Relaxed structures: Rb3As2

Films of Rb3As2 with (110) faces were cut to different thicknesses. Each has the bulk's composition, and bare surfaces. The in-plane lattice was held at the bulk's, and all atoms relaxed.

Rb3As2 (C2/c), relaxed in PBEsol:
{"group": "C2/c", "cell": {"a": 8.969, "b": 9.179, "c": 8.984, "beta": 105.6}, "sites": [["As", "8f", 0.0857, 0.2108, 0.1677], ["Rb", "4e", 0, 0.1627, 0.75], ["Rb", "8f", 0.209, 0.4575, 0.4786]]}

The (110) surface of Rb3As2 (C2/c), 6.3 Å film, relaxed in r2SCAN:
10
Lattice="9.1188 0.008 0 -1.2184 6.3761 0 0 0 17.1969" pbc="T T F"
Rb 5.003 1.013 6.272
Rb 1.061 3.01 6.615
Rb 6.625 5.019 7.427
As 0.749 6.261 7.704
As 7.575 1.876 8.493
As 2.774 5.284 8.704
As 0.482 0.891 9.493
Rb 3.724 2.141 9.77
Rb 0.17 4.142 10.582
Rb 5.346 6.147 10.925

The (110) surface of Rb3As2 (C2/c), 6.3 Å film, relaxed in PBEsol:
10
Lattice="8.9836 0.0001 0 -1.2058 6.3026 0 0 0 17.1969" pbc="T T F"
Rb 4.929 1.007 6.257
Rb 1.023 2.96 6.64
Rb 6.486 4.951 7.459
As 0.716 6.173 7.701
As 7.427 1.842 8.521
As 2.763 5.226 8.676
As 0.49 0.894 9.495
Rb 3.703 2.117 9.738
Rb 0.182 4.107 10.557
Rb 5.261 6.061 10.94

The (110) surface of Rb3As2 (C2/c), 12.6 Å film, relaxed in r2SCAN:
20
Lattice="9.1188 0.008 0 -1.2184 6.3761 0 0 0 23.4877" pbc="T T F"
Rb 4.935 1.779 6.43
Rb 0.739 2.51 6.983
As 1.233 5.91 7.018
As 3.232 4.84 7.718
Rb 6.821 5.557 7.669
As 7.073 2.308 9.256
Rb 3.499 1.511 9.766
Rb 0.478 4.686 10.228
As -0.126 1.274 10.362
Rb 5.03 5.346 10.729
Rb 6.543 2.202 12.758
As 2.58 6.266 13.126
Rb 1.976 2.854 13.26
Rb -1.044 6.03 13.722
As 4.501 5.24 14.231
Rb 4.752 1.991 15.819
As 8.342 2.708 15.769
As 1.222 1.63 16.47
Rb 1.715 5.03 16.504
Rb 6.639 5.769 17.058

The (110) surface of Rb3As2 (C2/c), 12.6 Å film, relaxed in PBEsol:
20
Lattice="8.9836 0.0001 0 -1.2058 6.3026 0 0 0 23.4877" pbc="T T F"
Rb 4.842 1.756 6.484
Rb 0.71 2.506 7.018
As 1.167 5.873 7.116
Rb 6.688 5.473 7.685
As 3.174 4.795 7.792
As 6.942 2.265 9.264
Rb 3.438 1.502 9.8
As -0.116 1.228 10.336
Rb 0.448 4.614 10.253
Rb 4.937 5.278 10.751
Rb 6.459 2.172 12.737
Rb 1.964 2.836 13.234
As 2.528 6.222 13.152
Rb -1.026 5.948 13.688
As 4.454 5.185 14.224
As 8.221 2.655 15.696
Rb 4.708 1.977 15.803
As 1.245 1.577 16.372
Rb 1.702 4.944 16.469
Rb 6.554 5.694 17.004

The (110) surface of Rb3As2 (C2/c), 18.9 Å film, relaxed in r2SCAN:
30
Lattice="9.1188 0.008 0 -1.2184 6.3761 0 0 0 29.7785" pbc="T T F"
Rb 4.901 1.859 6.406
Rb 0.724 2.598 6.935
As 1.196 5.999 7.012
As 3.209 4.927 7.645
Rb 6.814 5.607 7.592
As 7.077 2.343 9.193
Rb 3.481 1.586 9.765
As -0.127 1.312 10.284
Rb 0.469 4.734 10.253
Rb 5.047 5.368 10.635
Rb 6.516 2.22 12.721
As 2.569 6.208 12.988
Rb 1.924 2.786 13.377
Rb -1.077 6.067 13.91
As 4.484 5.177 14.065
As 8.314 2.759 15.714
Rb 4.756 1.861 15.868
Rb 1.755 5.142 16.401
As 1.11 1.72 16.791
Rb 6.282 5.716 17.057
Rb 7.75 2.568 19.143
As 5.025 0.24 19.495
Rb 3.21 3.194 19.526
Rb 0.198 6.343 20.014
As 5.721 5.593 20.585
As 0.47 3.002 22.133
Rb 5.983 2.329 22.186
As 2.482 1.93 22.766
Rb 2.955 5.331 22.844
Rb 7.897 6.077 23.373

The (110) surface of Rb3As2 (C2/c), 18.9 Å film, relaxed in PBEsol:
30
Lattice="8.9836 0.0001 0 -1.2058 6.3026 0 0 0 29.7785" pbc="T T F"
Rb 4.794 1.851 6.504
Rb 0.687 2.613 7.004
As 1.114 5.981 7.161
Rb 6.668 5.53 7.636
As 3.138 4.903 7.756
As 6.944 2.303 9.228
Rb 3.421 1.586 9.848
As -0.117 1.268 10.279
Rb 0.437 4.666 10.325
Rb 4.957 5.298 10.689
Rb 6.43 2.186 12.729
As 2.514 6.149 13.017
Rb 1.9 2.761 13.396
Rb -1.066 5.986 13.93
As 4.43 5.117 14.091
As 8.171 2.715 15.688
Rb 4.684 1.846 15.849
Rb 1.718 5.071 16.383
As 1.104 1.683 16.762
Rb 6.171 5.647 17.05
Rb 7.645 2.535 19.09
As 4.94 0.262 19.5
Rb 3.181 3.166 19.454
Rb 0.197 6.247 19.93
As 5.657 5.529 20.551
As 0.48 2.93 22.023
Rb 5.933 2.302 22.143
As 2.504 1.851 22.617
Rb 2.931 5.22 22.774
Rb 7.807 5.981 23.275
